Relaxed point defects in Bi2MgO5 (Pbca)

Each is one defect in a periodic cell, named by the atoms that it adds and removes. Nearby atoms may have rearranged, and its site needn't be the most stable one. Unless it was free, the lattice is the bulk crystal's, which may come from another functional.

O in place of one Mg atom (Bi32Mg15O81, charge -1, atomic moments summing to 0.9 μB), loosely relaxed in r2SCAN:
128
Lattice="-11.0113 0 0 -5.5056 0 10.1222 0 16.0309 0" pbc="T T T"
O -9.232 2.205 0.048
O -6.452 5.779 0.012
O -4.556 10.231 0.046
O -3.733 2.201 0.057
O -6.548 0.823 0.178
O -1.046 0.824 0.184
O -7.168 8.81 0.159
O -1.078 9.958 0.44
Bi -2.152 6.948 1.229
Bi -7.683 6.986 1.186
Bi -11.626 14.987 1.201
Bi -6.111 14.983 1.19
Mg -7.961 1.612 1.447
Bi -10.404 3.974 1.389
Bi -4.89 3.974 1.386
Bi -3.348 12.005 1.407
Mg -2.467 1.601 1.457
Mg -5.81 9.614 1.468
Bi -8.918 11.992 1.454
O -8.431 5.124 1.9
O -2.905 5.108 1.917
O -10.917 13.158 1.942
O -5.364 13.152 1.913
O -11.531 7.741 2.248
O -12.012 2.699 2.316
O -6.506 2.725 2.315
O -6.041 7.821 2.311
O -7.274 10.72 2.31
O -7.715 15.886 2.301
O -2.206 15.884 2.329
O -1.913 10.8 2.482
O -9.252 2.71 2.74
O -4.56 10.715 2.742
O -10.461 15.857 2.747
O -4.972 15.874 2.738
O -3.753 2.707 2.757
O -8.769 7.789 2.814
O -3.299 7.827 2.784
O -9.874 10.937 3.026
O -2.646 13.22 3.135
O -8 13.255 3.143
O -11.155 5.056 3.196
O -5.671 5.127 3.162
Mg -10.722 1.596 3.602
Mg -5.229 1.606 3.61
Mg -8.586 9.595 3.646
Mg -3.064 9.62 3.638
Bi -2.135 3.948 3.703
Bi -7.656 3.986 3.683
Bi -11.634 11.964 3.712
Bi -6.13 11.99 3.675
Bi -10.464 6.96 3.868
Bi -4.931 6.978 3.901
Bi -8.831 15.024 3.883
Bi -3.369 15.016 3.878
O -3.802 0.846 4.893
O -9.291 0.856 4.883
O -10.014 8.788 4.903
O -4.462 8.827 4.913
O -11.987 2.203 5.01
O -6.483 2.228 5.018
O -7.294 10.21 5.033
O -9.276 5.806 5.146
O -3.756 5.788 5.132
O -12.783 10.214 5.07
O -10 13.864 5.128
O -4.56 13.856 5.113
O -12.106 7.15 5.22
O -12.74 15.22 5.246
O -7.198 15.252 5.242
O -6.553 7.186 5.26
Bi -13.175 1.033 6.252
Bi -7.669 1.045 6.254
Bi -11.652 8.994 6.264
Bi -6.099 9.056 6.264
Bi -10.382 4.024 6.447
Bi -4.897 4.021 6.439
Bi -14.376 12.057 6.389
Bi -8.827 12.072 6.423
Mg -13.463 6.343 6.519
Mg -7.984 6.411 6.527
Mg -11.304 14.429 6.503
Mg -5.805 14.425 6.533
O -13.913 2.875 6.98
O -8.407 2.875 6.997
O -5.319 10.891 6.981
O -10.611 10.619 7.199
O -7.781 8.22 7.328
O -12.755 13.29 7.334
O -11.549 0.175 7.365
O -6.043 0.184 7.376
O -11.99 5.262 7.4
O -6.495 5.289 7.368
O -13.26 8.1 7.37
O -7.272 13.326 7.361
O -14.3 0.184 7.831
O -8.799 0.172 7.821
O -14.754 5.269 7.824
O -9.235 5.262 7.848
O -10.532 7.998 7.766
O -10.037 13.28 7.795
O -4.481 13.298 7.801
O -5.013 8.221 7.866
O -13.385 10.756 7.94
O -11.173 2.86 8.219
O -5.656 2.867 8.213
O -8.037 10.919 8.18
Mg -10.683 6.328 8.742
Mg -5.187 6.416 8.67
Bi -9.06 9.147 8.736
Bi -11.643 12.04 8.748
Mg -14.064 14.422 8.657
Mg -8.565 14.406 8.66
Bi -13.147 4.002 8.76
Bi -7.615 4.031 8.771
Bi -6.084 12.019 8.785
Bi -10.423 1.022 8.948
Bi -14.304 9.07 8.915
Bi -4.923 1.021 8.956
O -14.78 7.203 9.926
O -9.217 7.272 9.932
O -15.493 15.189 9.945
O -9.983 15.196 9.941
O -6.498 5.822 10.034
O -15.279 10.525 9.955
O -12.77 13.836 10.027
O -7.257 8.9 10.121
O -7.305 13.835 10.077

O in place of one Bi atom (Bi31Mg16O81, charge +1, atomic moments summing to 1.7 μB), loosely relaxed in r2SCAN:
128
Lattice="-11.0113 0 0 -5.5056 0 10.1222 0 16.0309 0" pbc="T T T"
O -3.787 2.237 0.014
O -4.57 10.238 0.048
O -6.511 0.781 0.129
O -10.039 10.223 0.083
O -0.969 0.903 0.216
O -7.225 8.777 0.196
O -1.76 8.863 0.203
Bi -7.767 6.933 1.169
Bi -2.218 6.988 1.164
Bi -11.538 15.013 1.158
Bi -6.033 14.979 1.152
Mg -7.919 1.579 1.272
Mg -2.56 1.522 1.376
Bi -4.903 3.891 1.367
Bi -3.367 11.946 1.358
Bi -8.867 11.957 1.364
Mg -11.301 9.572 1.474
Mg -5.801 9.553 1.454
O -10.717 3.01 1.745
O -10.847 13.127 1.832
O -8.434 5.129 1.926
O -5.314 13.125 1.88
O -2.977 5.161 1.969
O -11.893 2.619 2.335
O -6.594 2.688 2.302
O -11.565 7.744 2.283
O -6.058 7.726 2.269
O -7.256 10.698 2.313
O -1.743 10.716 2.331
O -7.667 15.876 2.258
O -2.13 15.88 2.323
O -9.693 2.503 2.499
O -3.752 2.659 2.68
O -4.499 10.704 2.741
O -4.909 15.842 2.717
O -8.836 7.811 2.777
O -3.317 7.855 2.755
O -10.01 10.726 2.759
O -10.431 15.761 2.791
O -8.055 13.155 3.132
O -2.579 13.156 3.112
O -5.705 5.05 3.315
Mg -5.229 1.577 3.609
Bi -7.66 4.108 3.609
Mg -8.559 9.591 3.619
Mg -3.03 9.622 3.635
O -11.346 5.072 3.685
Bi -11.62 12.002 3.657
Bi -6.112 11.958 3.671
Mg -10.869 1.33 3.82
Bi -2.296 4.215 3.828
Bi -10.465 6.946 3.914
Bi -4.93 7.001 3.876
Bi -8.726 15.014 3.867
Bi -3.3 14.986 3.868
O -9.151 0.938 4.756
O -3.795 0.803 4.859
O -9.962 8.816 4.891
O -4.433 8.819 4.912
O -3.571 5.804 4.978
O -7.231 10.192 4.975
O -12.774 10.289 5.014
O -12.014 2.254 5.073
O -6.325 2.307 5.12
O -9.149 5.8 5.114
O -4.474 13.847 5.146
O -9.91 13.913 5.163
O -12.643 15.272 5.172
O -7.116 15.309 5.222
O -6.495 7.163 5.286
O -12.088 7.293 5.272
Bi -13.213 1.05 6.234
Bi -11.59 9.103 6.248
Bi -7.625 1.121 6.251
Bi -6.073 9.063 6.269
Bi -4.987 4.01 6.426
Bi -10.377 4.108 6.37
Bi -8.863 12.087 6.43
Mg -13.479 6.489 6.526
Bi -14.375 12.075 6.465
Mg -11.285 14.442 6.495
Mg -5.757 14.478 6.536
Mg -7.961 6.439 6.561
O -14.003 2.9 6.946
O -8.436 2.914 6.979
O -10.839 10.924 6.98
O -5.341 10.901 7.002
O -11.568 0.194 7.33
O -12.026 5.311 7.291
O -7.249 13.336 7.34
O -6.065 0.208 7.43
O -6.516 5.3 7.381
O -7.72 8.232 7.369
O -13.223 8.257 7.39
O -12.761 13.344 7.356
O -8.822 0.215 7.75
O -14.341 0.167 7.751
O -14.766 5.32 7.799
O -9.27 5.327 7.834
O -10.472 8.21 7.809
O -4.955 8.184 7.82
O -10.006 13.342 7.8
O -4.51 13.345 7.849
O -11.283 2.907 8.213
O -5.697 2.901 8.166
O -8.118 10.927 8.227
O -13.605 10.934 8.267
Mg -8.526 14.476 8.618
Bi -13.211 4.045 8.683
Mg -10.758 6.426 8.656
Mg -5.224 6.405 8.715
Mg -14.035 14.46 8.664
Bi -7.651 4.104 8.803
Bi -11.615 12.084 8.752
Bi -6.133 12.082 8.755
Bi -10.444 1.053 8.875
Bi -4.876 1.121 8.925
Bi -8.869 9.077 8.936
Bi -14.357 9.071 8.955
O -14.433 2.349 9.859
O -9.907 15.257 9.923
O -12.115 5.728 9.975
O -6.633 5.852 9.975
O -14.872 7.232 9.955
O -9.382 7.232 9.969
O -12.754 13.841 10.045
O -7.211 13.915 9.991
O -15.364 15.347 9.991

O in place of one Bi atom (Bi31Mg16O81, charge +3), loosely relaxed in r2SCAN:
128
Lattice="-11.0113 0 0 -5.5056 0 10.1222 0 16.0309 0" pbc="T T T"
O -9.191 2.244 0.016
O -3.013 3.008 0.003
O -4.596 10.253 0.016
O -1.057 0.666 0.077
O -1.737 8.714 0.128
O -4.073 14.391 0.229
O -6.274 0.787 0.296
O -7.505 9.022 0.308
Bi -5.846 14.938 1.119
Bi -2.306 6.942 1.179
Bi -7.86 7.051 1.176
Bi -11.459 14.921 1.158
Mg -2.352 1.618 1.315
Bi -4.851 3.957 1.324
Mg -7.92 1.485 1.405
Bi -10.414 3.918 1.427
Mg -11.413 9.617 1.357
Bi -8.754 11.986 1.433
Bi -3.478 12.138 1.408
Mg -5.821 9.613 1.485
O -8.449 5.098 1.797
O -10.737 13.118 1.935
O -3.02 5.163 2.027
O -5.464 13.044 2.048
O -11.616 7.736 2.22
O -6.128 7.773 2.23
O -7.583 15.737 2.244
O -2.086 15.824 2.243
O -6.515 2.68 2.284
O -1.788 10.685 2.324
O -11.985 2.615 2.386
O -3.776 2.589 2.547
O -7.253 10.672 2.454
O -10.011 10.595 2.56
O -9.25 2.655 2.723
O -10.363 15.828 2.707
O -3.366 7.82 2.779
O -4.537 10.713 2.767
O -4.87 15.75 2.829
O -8.858 7.705 2.902
O -5.625 5.055 3.148
O -8.131 13.025 3.244
O -2.51 13.162 3.198
O -11.24 5.049 3.254
Mg -5.262 1.529 3.54
Bi -7.63 3.905 3.622
Mg -8.611 9.561 3.618
Mg -3.086 9.623 3.608
Bi -11.592 11.878 3.608
Mg -10.709 1.532 3.65
Bi -2.196 3.864 3.655
Bi -6.101 11.917 3.783
Bi -8.735 14.981 3.84
Bi -10.601 6.973 3.909
Bi -5.001 6.951 3.857
Bi -3.18 15.052 3.885
O -9.261 0.793 4.84
O -3.706 0.953 4.777
O -4.556 8.816 4.846
O -10.118 8.853 4.835
O -6.524 2.203 4.986
O -11.892 2.319 5.13
O -7.432 10.218 5.105
O -12.902 10.273 5.1
O -9.946 13.86 5.134
O -3.867 5.827 5.245
O -6.657 7.194 5.201
O -7.099 15.23 5.174
O -9.445 5.826 5.268
O -12.193 7.24 5.27
O -4.249 13.97 5.295
O -12.541 15.446 5.306
Bi -13.255 1.189 6.222
Bi -6.158 9.045 6.21
Bi -7.692 0.998 6.26
Bi -11.655 9.099 6.287
Bi -8.909 12.136 6.347
Bi -10.337 4.094 6.362
Bi -4.923 4.112 6.413
Bi -14.261 12.129 6.402
Mg -8.056 6.493 6.506
Mg -5.73 14.502 6.476
Mg -13.523 6.447 6.567
Mg -11.118 14.576 6.557
O -5.301 10.885 6.916
O -8.381 2.934 6.976
O -14.029 2.963 7.018
O -10.795 10.893 6.979
O -7.175 13.29 7.238
O -5.898 0.286 7.294
O -6.558 5.378 7.329
O -12.704 13.401 7.33
O -11.996 5.193 7.364
O -7.76 8.232 7.392
O -11.52 0.403 7.549
O -13.238 8.21 7.46
O -8.819 16.017 7.604
O -14.198 0.241 7.84
O -10.465 8.184 7.78
O -5 8.202 7.753
O -9.974 13.36 7.784
O -14.814 5.342 7.938
O -9.27 5.257 7.933
O -4.483 13.269 7.905
O -13.603 10.955 8.242
O -11.206 2.474 8.283
O -7.971 10.968 8.32
O -5.745 3.001 8.362
O -10.908 1.202 8.484
Bi -6.086 12.014 8.576
Bi -7.619 4.063 8.653
Mg -10.781 6.449 8.678
Mg -5.329 6.49 8.719
Mg -8.5 14.432 8.704
Mg -13.981 14.457 8.691
Bi -13.256 4.146 8.827
Bi -11.553 12.158 8.77
Bi -4.893 1.062 8.934
Bi -14.47 9.172 8.877
Bi -8.885 9.087 8.953
O -16.017 10.592 9.845
O -12.295 6 9.862
O -6.958 13.562 9.891
O -6.708 5.652 9.965
O -9.435 7.233 9.983
O -15.094 7.444 10.043
O -12.664 13.831 10.02
O -15.342 15.28 9.957

O in place of one Bi atom (Bi31Mg16O81, charge -1), loosely relaxed in r2SCAN:
128
Lattice="-11.0113 0 0 -5.5056 0 10.1222 0 16.0309 0" pbc="T T T"
O -3.752 2.221 0.037
O -10.036 10.225 0.083
O -4.554 10.241 0.061
O -6.519 0.802 0.16
O -1.022 0.829 0.19
O -7.224 8.827 0.208
O -1.743 8.878 0.207
Bi -7.706 6.955 1.189
Bi -2.189 6.987 1.175
Bi -11.571 14.989 1.166
Bi -6.054 14.998 1.156
Mg -8.013 1.573 1.312
Mg -2.489 1.57 1.41
Bi -4.933 3.934 1.409
Bi -8.876 11.969 1.374
Bi -3.37 11.967 1.376
Mg -11.299 9.585 1.477
Mg -5.793 9.58 1.467
O -10.675 3.056 1.701
O -10.878 13.096 1.837
O -8.463 5.156 1.867
O -5.332 13.138 1.89
O -2.955 5.159 1.955
O -6.614 2.684 2.295
O -11.55 7.775 2.295
O -6.061 7.801 2.334
O -7.257 10.719 2.317
O -1.75 10.72 2.335
O -7.718 15.845 2.254
O -2.183 15.854 2.306
O -11.907 2.631 2.367
O -9.59 2.531 2.529
O -3.743 2.674 2.705
O -3.315 7.858 2.74
O -8.825 7.839 2.761
O -10.01 10.727 2.766
O -4.505 10.719 2.761
O -10.494 15.72 2.833
O -4.956 15.84 2.751
O -2.591 13.152 3.141
O -8.088 13.143 3.157
O -5.752 5.069 3.263
Bi -7.828 4.054 3.547
Mg -5.244 1.602 3.603
O -11.262 5.095 3.632
Mg -8.548 9.6 3.621
Mg -3.037 9.611 3.633
Mg -10.814 1.417 3.735
Bi -11.627 12.002 3.67
Bi -6.12 11.981 3.681
Bi -2.152 4.107 3.752
Bi -10.43 6.952 3.914
Bi -4.911 6.957 3.879
Bi -8.763 15.009 3.888
Bi -3.32 14.999 3.882
O -9.182 0.909 4.786
O -3.8 0.815 4.862
O -9.959 8.838 4.895
O -4.428 8.811 4.908
O -3.583 5.781 4.985
O -7.237 10.206 4.989
O -12.785 10.276 5.017
O -11.999 2.203 5.061
O -6.389 2.27 5.083
O -9.112 5.834 5.105
O -4.498 13.833 5.138
O -9.946 13.884 5.175
O -12.683 15.239 5.209
O -7.141 15.269 5.232
O -6.483 7.168 5.297
O -12.079 7.287 5.259
Bi -11.595 9.087 6.248
Bi -13.212 1.043 6.259
Bi -7.627 1.103 6.257
Bi -6.067 9.05 6.256
Bi -4.932 4.016 6.407
Bi -10.395 4.094 6.423
Bi -8.876 12.08 6.438
Mg -13.458 6.436 6.517
Bi -14.38 12.058 6.458
Mg -11.299 14.444 6.519
Mg -5.764 14.461 6.538
Mg -7.934 6.422 6.562
O -13.968 2.888 6.954
O -8.443 2.884 7.013
O -10.855 10.925 6.973
O -5.346 10.899 6.99
O -7.256 13.323 7.349
O -11.598 0.169 7.386
O -6.099 0.161 7.449
O -11.994 5.329 7.354
O -6.489 5.287 7.382
O -13.242 8.239 7.371
O -7.734 8.238 7.354
O -12.767 13.321 7.365
O -14.392 0.108 7.714
O -8.844 0.184 7.738
O -14.761 5.327 7.759
O -9.236 5.321 7.842
O -10.485 8.226 7.832
O -10.013 13.327 7.821
O -4.514 13.317 7.843
O -4.98 8.204 7.852
O -5.716 2.852 8.123
O -11.217 2.884 8.189
O -8.122 10.928 8.231
O -13.61 10.921 8.252
Mg -8.534 14.468 8.636
Mg -10.729 6.424 8.671
Mg -5.187 6.391 8.699
Mg -14.051 14.443 8.669
Bi -13.223 4.045 8.764
Bi -7.616 4.069 8.794
Bi -11.624 12.071 8.759
Bi -6.137 12.066 8.754
Bi -10.428 1.063 8.899
Bi -4.899 1.078 8.937
Bi -8.857 9.075 8.948
Bi -14.35 9.06 8.961
O -14.477 2.202 9.844
O -14.816 7.214 9.941
O -9.921 15.244 9.934
O -6.617 5.878 9.953
O -9.351 7.245 9.973
O -12.756 13.834 10.046
O -7.262 13.855 10.029
O -15.418 15.256 9.987
O -11.987 5.822 10.075

O in place of one Bi atom (Bi31Mg16O81, charge -3), loosely relaxed in r2SCAN:
128
Lattice="-11.0113 0 0 -5.5056 0 10.1222 0 16.0309 0" pbc="T T T"
O -1.016 0.747 0.148
O -10.033 10.219 0.1
O -4.566 10.257 0.067
O -6.52 0.79 0.17
O -7.229 8.826 0.238
O -1.753 8.914 0.231
O -1.125 3.227 1.093
Bi -7.691 6.926 1.23
Bi -2.185 7.003 1.197
Bi -11.57 14.985 1.157
Bi -6.078 14.991 1.162
Mg -7.96 1.64 1.38
Mg -2.432 1.638 1.359
Bi -4.847 4.023 1.388
Bi -8.875 11.98 1.38
Bi -3.364 11.98 1.391
Mg -11.295 9.589 1.5
Mg -5.791 9.586 1.481
O -8.458 5.149 1.885
O -10.861 13.116 1.879
O -5.35 13.126 1.889
O -2.946 5.279 2.098
O -6.445 2.759 2.227
O -7.736 15.825 2.246
O -2.269 15.809 2.201
O -11.537 7.774 2.302
O -7.259 10.733 2.322
O -12.028 2.63 2.432
O -6.086 7.85 2.378
O -1.747 10.726 2.354
O -3.744 2.709 2.675
O -3.325 7.939 2.726
O -9.058 2.475 2.782
O -8.835 7.833 2.793
O -10.006 10.738 2.775
O -4.51 10.742 2.78
O -10.509 15.8 2.806
O -5 15.821 2.784
O -8.097 13.153 3.146
O -5.629 5.145 3.156
O -2.59 13.143 3.16
Bi -7.804 3.92 3.548
Mg -5.201 1.634 3.55
Mg -10.595 1.65 3.564
Mg -8.551 9.593 3.627
O -11.231 5.052 3.709
Mg -3.041 9.646 3.655
Bi -11.621 12.013 3.696
Bi -6.133 11.999 3.688
Bi -2.129 4.001 3.751
Bi -10.435 6.93 3.937
Bi -4.872 6.963 3.869
Bi -8.819 15.019 3.886
Bi -3.315 15.019 3.862
O -3.736 0.86 4.815
O -4.425 8.837 4.916
O -9.994 8.864 4.887
O -9.338 0.751 4.974
O -11.917 2.188 4.979
O -6.439 2.188 4.998
O -7.247 10.205 4.992
O -3.644 5.826 5.098
O -12.802 10.296 5.055
O -9.997 13.798 5.111
O -4.487 13.844 5.128
O -12.116 7.308 5.246
O -12.692 15.207 5.204
O -7.178 15.217 5.226
O -9.206 5.911 5.273
O -6.477 7.168 5.298
Bi -13.136 1.06 6.216
Bi -6.064 9.032 6.247
Bi -7.641 1.067 6.256
Bi -11.6 9.081 6.258
Bi -4.897 4.043 6.396
Bi -10.338 4.122 6.421
Bi -14.385 12.051 6.444
Bi -8.868 12.061 6.434
Mg -13.431 6.422 6.545
Mg -11.284 14.428 6.482
Mg -5.768 14.452 6.519
Mg -7.89 6.4 6.625
O -13.898 2.907 6.913
O -8.396 2.862 7.02
O -10.843 10.915 6.982
O -5.359 10.897 6.972
O -12.758 13.305 7.34
O -7.247 13.308 7.35
O -11.597 0.116 7.396
O -6.073 0.151 7.417
O -11.955 5.328 7.368
O -6.431 5.273 7.398
O -13.23 8.23 7.398
O -7.729 8.246 7.373
O -14.361 0.132 7.676
O -8.809 0.154 7.792
O -14.728 5.295 7.79
O -10.48 8.223 7.842
O -10.007 13.321 7.8
O -4.507 13.316 7.826
O -9.202 5.282 7.91
O -4.971 8.207 7.862
O -11.241 2.82 8.137
O -5.663 2.827 8.094
O -8.128 10.934 8.249
O -13.617 10.916 8.254
Mg -14.032 14.458 8.632
Mg -10.698 6.409 8.686
Mg -5.161 6.381 8.705
Mg -8.534 14.436 8.661
Bi -13.179 4.004 8.772
Bi -11.626 12.076 8.756
Bi -6.126 12.06 8.757
Bi -10.425 1.034 8.898
Bi -4.874 1.066 8.933
Bi -7.539 4.012 8.863
Bi -14.341 9.046 8.988
Bi -8.86 9.074 8.969
O -14.469 2.184 9.873
O -6.677 5.97 9.88
O -15.409 15.214 9.949
O -9.956 15.183 9.932
O -14.809 7.209 9.961
O -9.373 7.272 10.01
O -12.766 13.819 10.027
O -7.258 13.79 10.036
O -9.246 2.196 10.105
O -11.982 5.829 10.068

O in place of one Bi atom (Bi31Mg16O81, charge +2, atomic moments summing to 0.9 μB), loosely relaxed in r2SCAN:
128
Lattice="-11.0113 0 0 -5.5056 0 10.1222 0 16.0309 0" pbc="T T T"
O -3.815 2.244 0.021
O -4.609 10.229 0.04
O -6.547 0.734 0.114
O -10.045 10.204 0.089
O -0.921 0.954 0.215
O -7.219 8.682 0.172
O -1.801 8.864 0.217
Mg -7.898 1.604 1.243
Bi -7.83 6.886 1.18
Bi -2.262 6.996 1.166
Bi -6.049 14.953 1.172
Bi -11.501 15.05 1.159
Mg -2.546 1.533 1.368
Bi -4.899 3.892 1.389
Mg -5.814 9.498 1.445
Bi -8.86 11.949 1.366
Bi -3.374 11.916 1.354
Mg -11.311 9.554 1.477
O -10.711 3.032 1.717
O -10.832 13.139 1.804
O -5.311 13.097 1.87
O -8.461 5.109 1.979
O -2.972 5.153 1.986
O -6.069 7.639 2.228
O -11.872 2.639 2.324
O -6.575 2.667 2.307
O -11.59 7.724 2.284
O -7.255 10.659 2.313
O -1.742 10.708 2.336
O -7.657 15.895 2.271
O -2.125 15.88 2.298
O -9.669 2.468 2.403
O -3.735 2.648 2.68
O -4.498 10.673 2.724
O -4.913 15.821 2.724
O -8.859 7.799 2.785
O -3.349 7.843 2.77
O -10.014 10.721 2.761
O -10.433 15.752 2.824
O -2.584 13.14 3.095
O -8.028 13.159 3.118
O -5.696 5.005 3.372
Mg -5.215 1.562 3.608
Bi -7.646 4.05 3.628
Mg -8.567 9.583 3.631
Mg -3.032 9.611 3.648
Bi -11.619 12.009 3.642
Bi -6.108 11.934 3.66
Mg -10.825 1.363 3.798
Bi -2.303 4.204 3.845
O -11.335 5.045 3.75
Bi -3.291 14.967 3.85
Bi -10.485 6.943 3.921
Bi -4.963 6.985 3.888
Bi -8.706 15.016 3.871
O -9.116 0.967 4.74
O -3.779 0.793 4.844
O -9.966 8.803 4.902
O -4.456 8.811 4.911
O -11.998 2.263 5.043
O -3.609 5.797 5.008
O -7.243 10.199 4.994
O -12.774 10.304 5.017
O -6.3 2.322 5.125
O -9.175 5.794 5.15
O -4.451 13.848 5.164
O -9.887 13.924 5.169
O -12.633 15.262 5.165
O -7.1 15.328 5.231
O -6.533 7.18 5.282
O -12.115 7.307 5.261
Bi -13.189 1.049 6.197
Bi -11.594 9.111 6.249
Bi -7.616 1.131 6.254
Bi -10.352 4.148 6.306
Bi -6.081 9.067 6.283
Bi -5.008 4.025 6.392
Bi -8.858 12.08 6.437
Mg -13.507 6.519 6.507
Bi -14.37 12.095 6.498
Mg -11.271 14.441 6.494
Mg -5.751 14.48 6.54
Mg -7.973 6.458 6.572
O -13.997 2.916 6.885
O -8.423 2.94 6.945
O -10.836 10.918 7.005
O -5.326 10.891 7.036
O -12.057 5.308 7.239
O -11.52 0.231 7.288
O -7.244 13.33 7.336
O -6.029 0.233 7.418
O -6.52 5.302 7.381
O -7.716 8.231 7.396
O -13.225 8.257 7.394
O -12.755 13.37 7.378
O -14.293 0.22 7.768
O -8.796 0.252 7.788
O -14.754 5.289 7.846
O -9.292 5.327 7.841
O -4.94 8.15 7.801
O -10.481 8.183 7.795
O -9.999 13.351 7.798
O -4.505 13.373 7.889
O -5.665 2.942 8.189
O -8.128 10.924 8.24
O -11.349 2.939 8.29
O -13.59 10.935 8.301
Bi -13.199 4.024 8.577
Mg -8.525 14.485 8.617
Mg -10.795 6.406 8.662
Mg -5.247 6.394 8.732
Mg -14.018 14.495 8.684
Bi -7.681 4.111 8.802
Bi -11.604 12.094 8.765
Bi -6.136 12.093 8.771
Bi -10.464 1.04 8.899
Bi -4.849 1.17 8.893
Bi -8.899 9.073 8.935
Bi -14.369 9.066 8.952
O -14.26 2.564 9.784
O -12.252 5.545 9.891
O -7.133 13.988 9.935
O -9.924 15.246 9.929
O -6.689 5.861 9.96
O -14.921 7.231 9.974
O -9.439 7.226 9.985
O -15.258 15.503 10.048
O -12.792 13.822 10.083

O in place of one Bi atom (Bi31Mg16O81, charge -2, atomic moments summing to 0.9 μB), loosely relaxed in r2SCAN:
128
Lattice="-11.0113 0 0 -5.5056 0 10.1222 0 16.0309 0" pbc="T T T"
O -3.748 2.198 0.015
O -10.035 10.22 0.09
O -4.552 10.237 0.07
O -6.534 0.795 0.171
O -1.024 0.805 0.169
O -7.231 8.818 0.226
O -1.731 8.881 0.205
O -0.759 3.082 1.147
Bi -7.701 6.929 1.227
Bi -2.171 6.986 1.169
Bi -11.563 15.006 1.174
Bi -6.081 14.994 1.168
Mg -7.985 1.645 1.405
Mg -2.513 1.59 1.417
Bi -4.882 4.001 1.365
Bi -8.877 11.988 1.379
Bi -3.369 11.973 1.383
Mg -11.291 9.586 1.49
Mg -5.803 9.589 1.472
O -8.472 5.163 1.915
O -10.853 13.142 1.896
O -5.345 13.133 1.895
O -2.86 5.179 1.993
O -6.453 2.753 2.24
O -11.546 7.768 2.293
O -7.264 10.737 2.316
O -1.748 10.723 2.335
O -7.717 15.838 2.273
O -2.223 15.829 2.257
O -11.976 2.606 2.418
O -6.095 7.853 2.371
O -3.739 2.714 2.679
O -3.309 7.885 2.719
O -9.068 2.493 2.824
O -8.854 7.849 2.772
O -10.011 10.743 2.774
O -4.507 10.731 2.771
O -10.479 15.83 2.797
O -4.965 15.839 2.756
O -2.596 13.147 3.148
O -8.086 13.153 3.145
O -5.579 5.141 3.152
Mg -10.572 1.639 3.642
Mg -5.209 1.629 3.557
Bi -7.798 3.942 3.569
Mg -8.554 9.598 3.624
Mg -3.032 9.623 3.633
O -11.324 5.071 3.717
Bi -11.627 12.012 3.692
Bi -6.124 11.995 3.687
Bi -2.256 4.122 3.826
Bi -10.444 6.94 3.921
Bi -4.888 6.972 3.856
Bi -8.813 15.005 3.888
Bi -3.323 15.006 3.872
O -3.751 0.848 4.822
O -4.413 8.813 4.91
O -9.979 8.85 4.894
O -9.339 0.732 5
O -11.944 2.211 4.982
O -6.423 2.188 5.027
O -3.569 5.802 5.018
O -7.232 10.192 4.984
O -12.799 10.284 5.038
O -10.003 13.796 5.109
O -4.502 13.835 5.125
O -9.205 5.867 5.205
O -12.699 15.205 5.211
O -7.176 15.221 5.233
O -6.461 7.154 5.299
O -12.1 7.306 5.258
Bi -13.149 1.056 6.21
Bi -7.645 1.063 6.262
Bi -6.059 9.038 6.252
Bi -11.594 9.092 6.255
Bi -4.934 4.008 6.414
Bi -10.39 4.111 6.411
Bi -8.866 12.066 6.44
Mg -13.448 6.437 6.541
Bi -14.378 12.05 6.455
Mg -11.286 14.436 6.487
Mg -5.77 14.45 6.525
Mg -7.921 6.411 6.575
O -13.923 2.897 6.913
O -8.411 2.885 6.973
O -10.845 10.927 6.979
O -5.348 10.894 6.984
O -11.586 0.142 7.381
O -6.072 0.155 7.426
O -11.984 5.33 7.362
O -6.475 5.276 7.377
O -13.23 8.24 7.39
O -7.73 8.236 7.356
O -12.756 13.315 7.353
O -7.25 13.316 7.364
O -14.355 0.136 7.687
O -8.797 0.189 7.823
O -14.757 5.304 7.761
O -10.483 8.226 7.842
O -4.967 8.197 7.847
O -10.001 13.332 7.803
O -4.507 13.318 7.83
O -9.232 5.311 7.86
O -5.689 2.846 8.119
O -11.233 2.851 8.177
O -8.12 10.927 8.247
O -13.607 10.921 8.258
Mg -14.037 14.459 8.642
Mg -10.725 6.416 8.679
Mg -5.174 6.379 8.696
Mg -8.53 14.454 8.668
Bi -13.21 4.01 8.762
Bi -7.615 4.043 8.798
Bi -11.623 12.084 8.759
Bi -6.124 12.064 8.76
Bi -10.438 1.045 8.908
Bi -4.873 1.069 8.925
Bi -14.345 9.052 8.978
Bi -8.853 9.068 8.956
O -14.492 2.195 9.89
O -6.626 5.892 9.92
O -14.81 7.205 9.946
O -9.958 15.202 9.937
O -9.35 7.244 9.984
O -12.775 13.823 10.042
O -7.243 13.832 10.048
O -15.425 15.233 9.955
O -11.993 5.817 10.074
